Relaxed structures from a DFT study of interstitial Ti inside the layer in free-standing monolayer InSe

They can include metastable forms and reference structures, such as a clean host or a free molecule. Learned potentials proposed many of the starting structures, and made any amorphous part.

A slab (In72Se72Ti, charge +1, net moment 3 μB), relaxed in r2SCAN+rVV10:
145
Lattice="24.0428 0 0 -12.0214 20.8217 0 0 0 21" pbc="T T F"
Se 10.051 19.672 7.735
Se 4.026 2.329 7.826
Se 8.026 2.318 7.822
Se 12.024 2.314 7.823
Se 16.021 2.317 7.822
Se 20.021 2.334 7.843
Se 0.035 2.408 7.773
Se -2.005 5.786 7.836
Se 2.016 5.814 7.821
Se 6.018 5.793 7.822
Se 10.023 5.785 7.822
Se 14.027 5.785 7.824
Se 18.03 5.793 7.82
Se 12.025 9.25 7.823
Se -4.008 9.258 7.824
Se -0.003 9.26 7.824
Se 4.005 9.262 7.819
Se 8.013 9.251 7.822
Se 16.033 9.254 7.821
Se -6.013 12.728 7.823
Se -2.007 12.728 7.824
Se 1.997 12.725 7.825
Se 5.996 12.709 7.826
Se 10.013 12.707 7.828
Se 14.033 12.71 7.819
Se 7.952 16.132 7.775
Se 12.036 16.148 7.819
Se -8.026 16.203 7.844
Se -4.011 16.196 7.823
Se -0.005 16.195 7.825
Se 3.999 16.193 7.835
Se -9.946 19.669 7.801
Se -5.984 19.668 7.819
Se -1.996 19.664 7.82
Se 1.996 19.664 7.824
Se 5.972 19.655 7.82
In 19.991 0.001 9.018
In 0.132 0.115 8.966
In 9.966 17.234 8.976
In 4.071 0.023 9.103
In 8.038 0.008 9.101
In 12.016 0.005 9.103
In 15.993 0.015 9.106
In -1.997 3.48 9.106
In 2.051 3.522 9.102
In 6.038 3.487 9.101
In 10.026 3.476 9.102
In 14.015 3.478 9.103
In 17.997 3.498 9.106
In 8.024 6.94 9.102
In 12.024 6.938 9.102
In 16.024 6.947 9.102
In -4.015 6.952 9.103
In 0.003 6.955 9.103
In 4.025 6.96 9.103
In -6.011 10.415 9.101
In -2.006 10.417 9.102
In 2.001 10.413 9.102
In 6.008 10.395 9.104
In 10.019 10.387 9.104
In 14.03 10.396 9.102
In 7.998 13.831 9.104
In 12.029 13.825 9.105
In -4.008 13.883 9.102
In -0.006 13.882 9.103
In 3.995 13.872 9.106
In 16.029 13.872 9.103
In 6 17.339 9.106
In -6.002 17.357 9.103
In -2.007 17.353 9.102
In 1.989 17.352 9.105
In 14.015 17.357 9.104
Ti 10.137 19.627 10.5
In 4.072 0.023 11.887
In 8.038 0.007 11.887
In 12.016 0.004 11.889
In 15.992 0.015 11.891
In -1.997 3.481 11.889
In 2.051 3.521 11.889
In 6.038 3.486 11.887
In 10.025 3.475 11.888
In 14.015 3.477 11.89
In 17.996 3.498 11.889
In 8.024 6.939 11.888
In 12.023 6.937 11.888
In 16.024 6.946 11.888
In -4.015 6.952 11.888
In 0.004 6.955 11.887
In 4.025 6.959 11.888
In -6.012 10.414 11.888
In -2.006 10.416 11.887
In 2.001 10.413 11.889
In 6.008 10.395 11.889
In 10.018 10.386 11.89
In 14.029 10.395 11.889
In 7.999 13.83 11.893
In 12.029 13.824 11.889
In -4.009 13.882 11.887
In -0.006 13.881 11.888
In 3.995 13.872 11.89
In 16.03 13.872 11.887
In 6.001 17.339 11.89
In -6.002 17.356 11.887
In -2.006 17.352 11.888
In 1.989 17.351 11.89
In 14.016 17.355 11.889
In 19.992 0.004 11.985
In 0.134 0.113 12.039
In 9.967 17.234 12.019
Se -8.025 16.201 13.147
Se 4.027 2.329 13.164
Se 8.025 2.317 13.167
Se 12.022 2.314 13.168
Se 16.02 2.318 13.173
Se 20.021 2.339 13.156
Se 0.036 2.41 13.222
Se -2.005 5.788 13.156
Se 2.016 5.814 13.169
Se 6.018 5.791 13.168
Se 10.023 5.784 13.168
Se 14.027 5.785 13.167
Se 18.029 5.794 13.172
Se 8.013 9.248 13.17
Se 12.025 9.248 13.168
Se -4.008 9.258 13.166
Se -0.004 9.26 13.166
Se 4.004 9.26 13.173
Se 16.033 9.253 13.169
Se -6.012 12.727 13.166
Se -2.008 12.727 13.166
Se 1.995 12.724 13.168
Se 5.996 12.707 13.17
Se 10.014 12.705 13.167
Se 14.034 12.709 13.172
Se 7.954 16.132 13.223
Se 12.038 16.147 13.174
Se -4.011 16.195 13.166
Se -0.006 16.194 13.167
Se 3.999 16.192 13.161
Se -9.94 19.666 13.195
Se -5.983 19.667 13.171
Se -1.997 19.663 13.17
Se 1.994 19.663 13.17
Se 5.972 19.654 13.178
Se 10.051 19.673 13.265

A slab (In72Se72Ti, charge +1, net moment 3 μB), relaxed in r2SCAN+rVV10:
145
Lattice="24.0428 0 0 -12.0214 20.8217 0 0 0 21" pbc="T T F"
Se 4.011 2.315 7.84
Se 8.02 2.315 7.816
Se 12.02 2.315 7.816
Se 16.029 2.316 7.838
Se 0.013 2.375 7.776
Se 20.027 2.373 7.778
Se -2.001 5.781 7.848
Se 2.014 5.81 7.812
Se 6.015 5.788 7.815
Se 10.02 5.785 7.815
Se 14.026 5.788 7.815
Se 18.027 5.809 7.812
Se -4.002 9.26 7.821
Se 0 9.26 7.821
Se 4.006 9.258 7.816
Se 8.015 9.253 7.815
Se 12.026 9.253 7.815
Se 16.036 9.258 7.817
Se -6.003 12.726 7.822
Se -2.001 12.726 7.823
Se 2.001 12.726 7.821
Se 5.996 12.707 7.811
Se 10.021 12.724 7.839
Se 14.045 12.707 7.812
Se -8.015 16.198 7.85
Se -4.002 16.192 7.822
Se 0 16.192 7.822
Se 4.012 16.198 7.846
Se 7.97 16.157 7.776
Se 12.072 16.156 7.776
Se -9.957 19.645 7.778
Se 5.957 19.646 7.777
Se -5.982 19.661 7.813
Se -2.001 19.661 7.817
Se 1.981 19.661 7.812
Se 10.023 19.665 8.102
In 8.032 0.006 9.098
In 12.009 0.006 9.097
In 19.783 0.148 9.095
In 0.261 0.151 9.094
In -2.001 3.467 9.109
In 2.025 3.517 9.097
In 6.03 3.482 9.097
In 10.02 3.476 9.094
In 14.01 3.482 9.096
In 18.014 3.516 9.096
In 8.02 6.94 9.094
In 12.02 6.94 9.094
In -4.013 6.956 9.102
In 0.011 6.956 9.102
In 4.022 6.953 9.097
In 16.019 6.953 9.097
In -6.006 10.413 9.1
In -2.001 10.416 9.102
In 2.005 10.413 9.099
In 6.01 10.397 9.096
In 10.02 10.392 9.096
In 14.031 10.396 9.097
In 7.988 13.843 9.096
In 12.054 13.843 9.097
In -8.004 13.868 9.103
In -4.001 13.881 9.103
In -0.001 13.88 9.102
In 4.002 13.868 9.101
In 10.022 17.055 9.092
In -10.02 17.355 9.11
In -5.992 17.353 9.104
In -2.001 17.351 9.101
In 1.99 17.353 9.102
In 6.016 17.355 9.107
In -7.963 20.817 9.098
In 3.962 20.818 9.096
Ti 10.022 19.665 10.615
In 4.066 -0.001 11.888
In 8.034 0.007 11.884
In 12.007 0.007 11.882
In 15.974 0 11.886
In 0.273 0.156 11.923
In 19.768 0.158 11.923
In -2 3.465 11.894
In 2.031 3.522 11.887
In 6.033 3.483 11.881
In 10.02 3.476 11.881
In 14.008 3.483 11.881
In 18.007 3.522 11.887
In 8.021 6.94 11.88
In 12.02 6.94 11.88
In -4.013 6.956 11.886
In 0.011 6.956 11.886
In 4.023 6.954 11.882
In 16.018 6.954 11.882
In -6.007 10.413 11.887
In -2.001 10.416 11.887
In 2.004 10.413 11.886
In 6.009 10.395 11.882
In 10.02 10.39 11.881
In 14.031 10.395 11.883
In 7.987 13.835 11.886
In 12.054 13.835 11.888
In -8.004 13.868 11.887
In -4.001 13.88 11.888
In -0.001 13.88 11.887
In 4.002 13.868 11.886
In 10.019 17.043 11.922
In -10.022 17.356 11.895
In -5.992 17.354 11.888
In -2.001 17.351 11.887
In 1.99 17.353 11.886
In 6.017 17.355 11.892
Se 10.016 19.67 13.04
Se 4.016 2.319 13.144
Se 16.024 2.319 13.145
Se -2.001 5.785 13.145
Se 10.02 12.718 13.144
Se -8.013 16.196 13.146
Se 4.01 16.196 13.146
Se 8.022 2.317 13.162
Se 12.019 2.317 13.162
Se 0.026 2.388 13.223
Se 20.014 2.39 13.222
Se 2.019 5.814 13.173
Se 6.017 5.789 13.162
Se 10.02 5.786 13.16
Se 14.024 5.789 13.161
Se 18.022 5.814 13.173
Se -4.003 9.26 13.166
Se 0.001 9.26 13.166
Se 4.007 9.257 13.165
Se 8.015 9.251 13.162
Se 12.025 9.251 13.162
Se 16.033 9.257 13.166
Se -6.003 12.725 13.167
Se -2.001 12.726 13.166
Se 2.002 12.725 13.166
Se 5.995 12.701 13.172
Se 14.045 12.701 13.173
Se 7.965 16.139 13.221
Se 12.073 16.139 13.223
Se -4.001 16.192 13.168
Se 0 16.192 13.166
Se -9.94 19.65 13.224
Se 5.937 19.65 13.221
Se -5.977 19.663 13.174
Se -2.001 19.664 13.167
Se 1.976 19.663 13.172

A slab (In72Se72Ti, charge +1, net moment 1 μB), relaxed in r2SCAN+rVV10:
145
Lattice="24.0428 0 0 -12.0214 20.8217 0 0 0 21" pbc="T T F"
Se 0.098 2.592 7.518
Se 8.04 2.323 7.822
Se 12.027 2.316 7.817
Se 16.023 2.312 7.8
Se 20.039 2.319 7.798
Se -2.012 5.817 7.804
Se 6.039 5.804 7.822
Se 10.034 5.795 7.827
Se 14.029 5.794 7.817
Se 18.028 5.803 7.787
Se 2.053 5.864 7.801
Se -4.018 9.276 7.815
Se -0.004 9.278 7.806
Se 4.017 9.275 7.82
Se 8.026 9.266 7.843
Se 12.031 9.265 7.84
Se 16.029 9.268 7.83
Se -2.022 12.733 7.829
Se 1.988 12.722 7.83
Se 5.989 12.699 7.831
Se 14.027 12.73 7.847
Se -6.031 12.751 7.844
Se 7.942 16.111 7.831
Se -4.032 16.201 7.844
Se -0.026 16.188 7.83
Se 3.975 16.174 7.835
Se 1.962 19.65 7.803
Se 5.917 19.625 7.791
Se -9.941 19.71 7.78
Se -2.012 19.66 7.82
Se 4.055 2.324 7.861
Se 10.025 12.73 7.865
Se -8.072 16.247 7.927
Se 12.038 16.198 7.925
Se -5.997 19.675 7.869
Se 9.929 19.554 7.987
In 0.185 0.374 8.847
In 19.862 0.027 9.032
In -1.927 3.472 9.003
In 8.04 0.021 9.113
In 12.001 0.005 9.094
In 15.952 0.007 9.08
In 6.066 3.503 9.11
In 10.037 3.484 9.103
In 14.024 3.482 9.088
In 18.013 3.503 9.061
In 2.053 3.562 9.051
In 8.039 6.949 9.112
In 12.033 6.947 9.108
In 16.031 6.95 9.092
In -4.021 6.962 9.081
In 0.01 6.968 9.071
In 4.054 6.98 9.107
In -6.014 10.428 9.107
In -2.009 10.418 9.096
In 2.001 10.408 9.102
In 6.012 10.397 9.122
In 10.03 10.402 9.128
In 14.033 10.412 9.122
In 7.979 13.803 9.136
In -4.017 13.888 9.119
In -0.017 13.876 9.108
In 3.988 13.857 9.114
In 16.016 13.895 9.139
In 9.933 17.142 9.129
In 1.968 17.347 9.102
In 5.963 17.324 9.108
In -6.009 17.362 9.148
In -2.022 17.354 9.112
In 4.047 0.019 9.151
In 12.04 13.843 9.156
In -10.047 17.469 9.201
Ti 10.47 19.922 10.496
In -1.913 3.386 11.801
In 18.011 3.502 11.845
In 8.072 0.017 11.894
In 12.012 0.005 11.88
In 15.947 0.006 11.865
In 19.821 0.026 11.873
In 2.043 3.493 11.852
In 6.068 3.498 11.892
In 10.04 3.484 11.89
In 14.026 3.482 11.874
In 0.012 6.934 11.854
In 8.037 6.946 11.899
In 12.035 6.944 11.894
In 16.036 6.944 11.879
In 20.043 6.92 11.863
In 4.04 6.951 11.889
In -5.996 10.397 11.894
In -2.001 10.397 11.882
In 1.999 10.391 11.89
In 6.006 10.387 11.908
In 10.029 10.4 11.914
In 14.036 10.404 11.91
In 3.987 13.85 11.899
In 7.983 13.809 11.922
In 12.042 13.844 11.94
In -8.002 13.855 11.92
In -4.002 13.87 11.905
In -0.011 13.866 11.893
In -5.98 17.343 11.93
In -2.006 17.348 11.899
In 1.975 17.344 11.887
In 5.965 17.32 11.892
In 9.957 17.18 11.968
In -9.979 17.414 11.999
In -7.91 20.814 11.952
In -11.604 20.797 12.149
Se 9.888 19.638 13.009
Se 4.041 2.346 13.141
Se 16.04 2.314 13.137
Se 20.051 2.323 13.075
Se -1.985 5.706 13.076
Se 2.021 5.789 13.133
Se 8.048 2.324 13.18
Se 12.04 2.315 13.159
Se 0.079 2.357 13.222
Se 6.033 5.797 13.18
Se 10.038 5.789 13.175
Se 14.041 5.783 13.161
Se 18.041 5.779 13.154
Se -3.993 9.221 13.156
Se -0.005 9.227 13.157
Se 4 9.247 13.182
Se 12.034 9.249 13.185
Se 16.043 9.244 13.171
Se 8.021 9.254 13.185
Se -5.996 12.702 13.186
Se -2.003 12.701 13.172
Se 1.987 12.702 13.172
Se 5.979 12.693 13.199
Se 10.016 12.717 13.2
Se 14.041 12.707 13.215
Se 7.935 16.13 13.212
Se -7.989 16.169 13.196
Se -3.987 16.177 13.196
Se -0.008 16.179 13.171
Se 3.976 16.174 13.166
Se 12.029 16.19 13.204
Se 5.908 19.641 13.169
Se -5.916 19.665 13.201
Se -1.979 19.66 13.181
Se 1.974 19.656 13.17
Se -9.731 19.609 13.482

A slab (In72Se72Ti, charge +1, net moment 3 μB), relaxed in HSE06:
145
Lattice="24.2335 0 0 -12.1167 20.9868 0 0 0 21" pbc="T T F"
Se 8.082 2.332 7.839
Se 12.113 2.332 7.838
Se 0.016 2.393 7.794
Se 20.179 2.393 7.793
Se 6.062 5.832 7.838
Se 10.098 5.829 7.839
Se 14.134 5.832 7.838
Se 2.03 5.853 7.833
Se 18.166 5.853 7.833
Se -4.036 9.33 7.842
Se -0.001 9.33 7.842
Se 4.036 9.328 7.837
Se 8.077 9.323 7.838
Se 12.119 9.323 7.838
Se 16.16 9.329 7.838
Se -6.054 12.824 7.843
Se -2.019 12.825 7.843
Se 2.016 12.824 7.842
Se 6.043 12.804 7.832
Se 14.153 12.804 7.834
Se -4.036 16.319 7.843
Se -0.002 16.319 7.842
Se 8.032 16.278 7.793
Se 12.164 16.277 7.794
Se -10.035 19.802 7.795
Se -6.032 19.816 7.834
Se -2.019 19.816 7.838
Se 1.994 19.816 7.833
Se 5.997 19.803 7.794
Se 4.045 2.334 7.855
Se 16.151 2.334 7.853
Se -2.019 5.825 7.864
Se 10.098 12.818 7.854
Se -8.08 16.324 7.866
Se 4.043 16.324 7.864
Se 10.099 19.819 8.085
In 4.091 -0.001 9.095
In 8.094 0.005 9.098
In 12.102 0.005 9.097
In 16.105 -0.001 9.094
In 0.264 0.151 9.086
In 19.932 0.151 9.086
In 2.045 3.541 9.095
In 6.077 3.508 9.097
In 10.098 3.502 9.096
In 14.119 3.507 9.096
In 18.15 3.541 9.094
In 22.214 3.493 9.102
In -4.047 7.007 9.1
In 0.009 7.007 9.1
In 4.052 7.006 9.097
In 8.082 6.993 9.096
In 12.113 6.993 9.096
In 16.143 7.006 9.097
In -6.057 10.493 9.099
In -2.019 10.497 9.1
In 2.019 10.493 9.098
In 6.056 10.476 9.097
In 10.098 10.472 9.097
In 14.14 10.476 9.098
In 8.053 13.947 9.093
In 12.143 13.947 9.094
In -8.071 13.977 9.101
In -4.035 13.988 9.101
In -0.003 13.988 9.1
In 4.033 13.977 9.099
In 10.098 17.183 9.086
In -6.042 17.489 9.101
In -2.019 17.487 9.099
In 2.005 17.489 9.1
In 6.063 17.49 9.101
In 14.133 17.49 9.103
Ti 10.098 19.82 10.56
In 4.095 0 11.9
In 8.095 0.005 11.898
In 12.1 0.005 11.897
In 16.101 0 11.898
In 0.269 0.154 11.924
In 19.926 0.154 11.924
In 2.048 3.544 11.899
In 6.078 3.508 11.897
In 10.098 3.502 11.897
In 14.117 3.508 11.896
In 18.147 3.545 11.898
In 22.215 3.492 11.901
In -4.047 7.008 11.898
In 0.009 7.008 11.898
In 4.053 7.007 11.897
In 8.082 6.993 11.897
In 12.113 6.993 11.897
In 16.143 7.007 11.897
In -6.057 10.494 11.9
In -2.019 10.497 11.9
In 2.019 10.493 11.899
In 6.055 10.475 11.897
In 10.098 10.47 11.896
In 14.14 10.475 11.897
In 8.052 13.942 11.898
In 12.144 13.943 11.899
In -8.07 13.976 11.899
In -4.035 13.988 11.9
In -0.003 13.988 11.9
In 4.032 13.976 11.898
In 10.098 17.178 11.923
In -6.042 17.489 11.899
In -2.019 17.487 11.9
In 2.004 17.489 11.898
In 6.063 17.491 11.901
In 14.132 17.491 11.902
Se 10.097 19.821 12.991
Se 4.047 2.335 13.139
Se 16.149 2.335 13.138
Se -2.019 5.827 13.134
Se 10.098 12.816 13.138
Se -8.079 16.323 13.135
Se 4.041 16.323 13.134
Se 8.083 2.333 13.156
Se 12.113 2.332 13.155
Se 0.023 2.4 13.207
Se 20.172 2.401 13.206
Se 6.062 5.832 13.155
Se 10.098 5.829 13.155
Se 14.133 5.832 13.155
Se 2.032 5.855 13.163
Se 18.164 5.855 13.163
Se -4.037 9.331 13.157
Se -0.001 9.331 13.157
Se 4.037 9.328 13.158
Se 8.077 9.322 13.155
Se 12.118 9.322 13.156
Se 16.159 9.328 13.158
Se -6.054 12.824 13.158
Se -2.019 12.825 13.157
Se 2.016 12.824 13.156
Se 6.043 12.802 13.162
Se 14.153 12.802 13.163
Se -4.036 16.319 13.158
Se -0.002 16.319 13.157
Se 8.03 16.268 13.206
Se 12.165 16.268 13.207
Se -10.026 19.805 13.207
Se -6.03 19.817 13.164
Se -2.019 19.817 13.158
Se 1.992 19.817 13.163
Se 5.987 19.805 13.206

A slab (In72Se72Ti, charge +1, net moment 1 μB), relaxed in HSE06:
145
Lattice="24.2335 0 0 -12.1167 20.9868 0 0 0 21" pbc="T T F"
Se 0.095 2.523 7.638
Se -9.904 19.816 7.661
Se 8.105 2.341 7.838
Se 12.123 2.331 7.845
Se 16.15 2.328 7.846
Se 6.081 5.847 7.838
Se 10.111 5.837 7.843
Se 14.14 5.832 7.843
Se 18.17 5.831 7.833
Se 2.053 5.878 7.845
Se -4.045 9.319 7.845
Se -0.012 9.323 7.841
Se 4.035 9.334 7.837
Se 8.082 9.332 7.848
Se 12.121 9.329 7.846
Se 16.155 9.327 7.849
Se -6.071 12.826 7.848
Se -2.038 12.815 7.846
Se 1.994 12.809 7.846
Se 6.023 12.792 7.834
Se 14.134 12.821 7.839
Se 7.988 16.237 7.829
Se -4.052 16.315 7.844
Se -0.027 16.308 7.846
Se -6.006 19.825 7.85
Se -2.017 19.812 7.836
Se 1.973 19.804 7.83
Se 5.943 19.782 7.827
Se 20.197 2.329 7.871
Se 4.082 2.354 7.876
Se -2.02 5.804 7.886
Se 10.093 12.822 7.853
Se -8.107 16.34 7.896
Se 3.995 16.296 7.852
Se 12.114 16.326 7.884
Se 9.961 19.735 8.006
In 0.301 0.198 8.798
In 4.118 0.01 9.098
In 8.118 0.018 9.105
In 12.095 0.002 9.101
In 16.063 0.003 9.1
In 19.987 0.014 9.069
In -1.942 3.448 9.085
In 6.115 3.53 9.105
In 10.114 3.51 9.102
In 14.13 3.507 9.1
In 18.151 3.522 9.099
In 2.07 3.566 9.09
In 0.009 7.005 9.103
In 4.077 7.022 9.105
In 8.099 7.002 9.103
In 12.124 6.999 9.103
In 16.153 6.998 9.101
In 20.182 6.994 9.105
In -6.06 10.493 9.103
In -2.03 10.486 9.103
In 2.009 10.479 9.102
In 6.051 10.472 9.105
In 10.104 10.481 9.105
In 14.138 10.489 9.104
In 8.035 13.907 9.106
In -4.05 13.986 9.104
In -0.023 13.977 9.103
In 4.01 13.958 9.104
In 12.126 13.957 9.109
In 16.147 13.982 9.11
In 10.001 17.296 9.079
In -6.048 17.492 9.109
In -2.038 17.485 9.102
In 1.977 17.479 9.102
In 5.998 17.453 9.104
In -10.108 17.584 9.102
Ti 10.595 20.107 10.505
In 4.126 0.008 11.913
In 8.12 0.017 11.901
In 12.095 0.002 11.901
In 16.062 0.003 11.898
In 19.982 0.011 11.925
In -1.942 3.444 11.904
In 6.115 3.529 11.901
In 10.115 3.51 11.903
In 14.13 3.507 11.901
In 18.151 3.521 11.898
In 2.069 3.559 11.905
In 0.009 7.001 11.899
In 4.075 7.019 11.902
In 8.098 7.002 11.904
In 12.124 6.998 11.903
In 16.154 6.997 11.903
In 20.184 6.99 11.9
In -6.059 10.49 11.904
In -2.029 10.484 11.903
In 2.009 10.477 11.904
In 6.05 10.471 11.905
In 10.103 10.482 11.906
In 14.138 10.488 11.906
In 8.035 13.908 11.905
In -4.049 13.984 11.904
In -0.023 13.976 11.902
In 4.011 13.958 11.903
In 12.126 13.957 11.907
In 16.15 13.979 11.905
In 10.004 17.3 11.935
In -6.046 17.49 11.905
In -2.036 17.485 11.904
In 1.978 17.479 11.902
In 5.998 17.453 11.902
In -10.098 17.575 11.921
In 0.325 0.162 12.201
Se 9.952 19.741 13.001
Se 20.197 2.327 13.121
Se 4.08 2.355 13.129
Se -2.018 5.795 13.114
Se -8.098 16.333 13.125
Se 12.115 16.325 13.134
Se 8.105 2.341 13.167
Se 12.124 2.331 13.158
Se 16.152 2.327 13.153
Se 6.081 5.846 13.168
Se 10.111 5.836 13.163
Se 14.141 5.831 13.16
Se 18.171 5.828 13.168
Se 2.05 5.87 13.156
Se -4.043 9.315 13.16
Se -0.012 9.319 13.163
Se 4.034 9.331 13.171
Se 8.082 9.331 13.161
Se 12.122 9.327 13.163
Se 16.156 9.325 13.158
Se -6.067 12.821 13.162
Se -2.036 12.812 13.16
Se 1.994 12.808 13.16
Se 6.022 12.791 13.175
Se 10.092 12.821 13.16
Se 14.136 12.818 13.174
Se 7.987 16.239 13.18
Se -4.047 16.313 13.166
Se -0.025 16.307 13.159
Se 3.995 16.297 13.154
Se -5.999 19.824 13.161
Se -2.014 19.812 13.17
Se 1.974 19.805 13.171
Se 5.94 19.785 13.174
Se 0.093 2.499 13.34
Se -9.884 19.806 13.362

A slab (In72Se72Ti, net moment 4 μB), relaxed in HSE06:
145
Lattice="24.2335 0 0 -12.1167 20.9868 0 0 0 21" pbc="T T F"
Se 10.083 19.827 7.686
Se 8.082 2.333 7.843
Se 12.112 2.333 7.844
Se 16.143 2.34 7.849
Se 0.032 2.375 7.807
Se 20.164 2.374 7.814
Se 2.028 5.842 7.847
Se 6.061 5.833 7.845
Se 10.097 5.83 7.845
Se 14.134 5.834 7.844
Se 18.168 5.844 7.844
Se -4.037 9.326 7.849
Se 4.037 9.329 7.845
Se 8.076 9.324 7.846
Se 12.119 9.324 7.844
Se 16.158 9.33 7.843
Se -6.059 12.828 7.847
Se -2.019 12.825 7.848
Se 2.021 12.827 7.85
Se 6.052 12.813 7.846
Se 14.143 12.814 7.845
Se -4.041 16.323 7.847
Se 0.003 16.323 7.848
Se 8.058 16.275 7.808
Se 12.138 16.276 7.804
Se -10.047 19.827 7.804
Se -6.045 19.822 7.844
Se -2.02 19.818 7.842
Se 2.004 19.821 7.843
Se 6.007 19.828 7.812
Se 4.051 2.339 7.851
Se -2.019 5.809 7.867
Se 0 9.325 7.851
Se 10.098 12.811 7.851
Se -8.097 16.335 7.864
Se 4.057 16.333 7.865
In 0.042 0.025 8.999
In 20.15 0.026 9.005
In 10.099 17.44 8.998
In 4.062 0.004 9.099
In 8.086 0.002 9.1
In 12.108 0.002 9.1
In 16.127 0.007 9.1
In 2.038 3.517 9.101
In 6.071 3.504 9.101
In 10.097 3.5 9.1
In 14.124 3.505 9.101
In 18.155 3.52 9.1
In 22.217 3.451 9.104
In -4.037 6.992 9.103
In -0.001 6.992 9.104
In 4.045 7.002 9.103
In 8.08 6.995 9.101
In 12.115 6.995 9.1
In 16.15 7.003 9.1
In -6.057 10.495 9.1
In -2.019 10.494 9.103
In 2.019 10.495 9.103
In 6.056 10.485 9.103
In 10.098 10.48 9.102
In 14.139 10.486 9.101
In -8.079 13.996 9.101
In -4.039 13.992 9.101
In 0 13.991 9.102
In 4.042 13.995 9.103
In 8.071 13.967 9.102
In 12.125 13.969 9.1
In -6.063 17.489 9.1
In -2.02 17.487 9.1
In 2.024 17.49 9.101
In 6.1 17.511 9.103
In 14.093 17.515 9.102
Ti 10.108 19.815 10.5
In 4.063 0.004 11.9
In 8.086 0.001 11.898
In 12.108 0.001 11.899
In 16.128 0.007 11.899
In 2.037 3.516 11.902
In 6.071 3.504 11.899
In 10.097 3.499 11.899
In 14.124 3.505 11.899
In 18.155 3.518 11.9
In 22.217 3.451 11.9
In -4.036 6.991 11.901
In -0.002 6.992 11.903
In 4.045 7.002 11.902
In 8.079 6.995 11.9
In 12.115 6.995 11.899
In 16.15 7.003 11.899
In -6.056 10.494 11.9
In -2.019 10.493 11.902
In 2.018 10.494 11.903
In 6.056 10.485 11.902
In 10.098 10.479 11.9
In 14.139 10.485 11.899
In -8.079 13.995 11.899
In -4.038 13.991 11.9
In 0 13.991 11.901
In 4.042 13.994 11.901
In 8.071 13.967 11.902
In 12.125 13.967 11.901
In -6.063 17.488 11.898
In -2.019 17.487 11.9
In 2.024 17.489 11.9
In 6.101 17.509 11.898
In 14.094 17.513 11.898
In 0.043 0.021 12.005
In 20.15 0.026 11.993
In 10.1 17.439 12.001
Se -2.019 5.808 13.139
Se -8.096 16.333 13.135
Se 4.057 16.334 13.137
Se 4.052 2.338 13.15
Se 8.082 2.332 13.156
Se 12.112 2.332 13.155
Se 16.143 2.339 13.151
Se 0.032 2.372 13.195
Se 20.163 2.372 13.188
Se 2.027 5.841 13.158
Se 6.061 5.832 13.157
Se 10.098 5.829 13.155
Se 14.134 5.833 13.155
Se 18.167 5.842 13.157
Se -4.038 9.325 13.154
Se -0.001 9.325 13.156
Se 4.037 9.328 13.16
Se 8.077 9.323 13.157
Se 12.119 9.323 13.156
Se 16.158 9.329 13.157
Se -6.059 12.827 13.153
Se -2.019 12.825 13.155
Se 2.021 12.827 13.155
Se 6.052 12.812 13.158
Se 10.098 12.81 13.151
Se 14.143 12.812 13.155
Se -4.041 16.323 13.152
Se 0.003 16.323 13.153
Se 8.059 16.275 13.195
Se 12.139 16.275 13.196
Se -10.044 19.824 13.197
Se -6.044 19.821 13.155
Se -2.02 19.818 13.157
Se 2.004 19.821 13.157
Se 6.007 19.828 13.186
Se 10.083 19.826 13.314
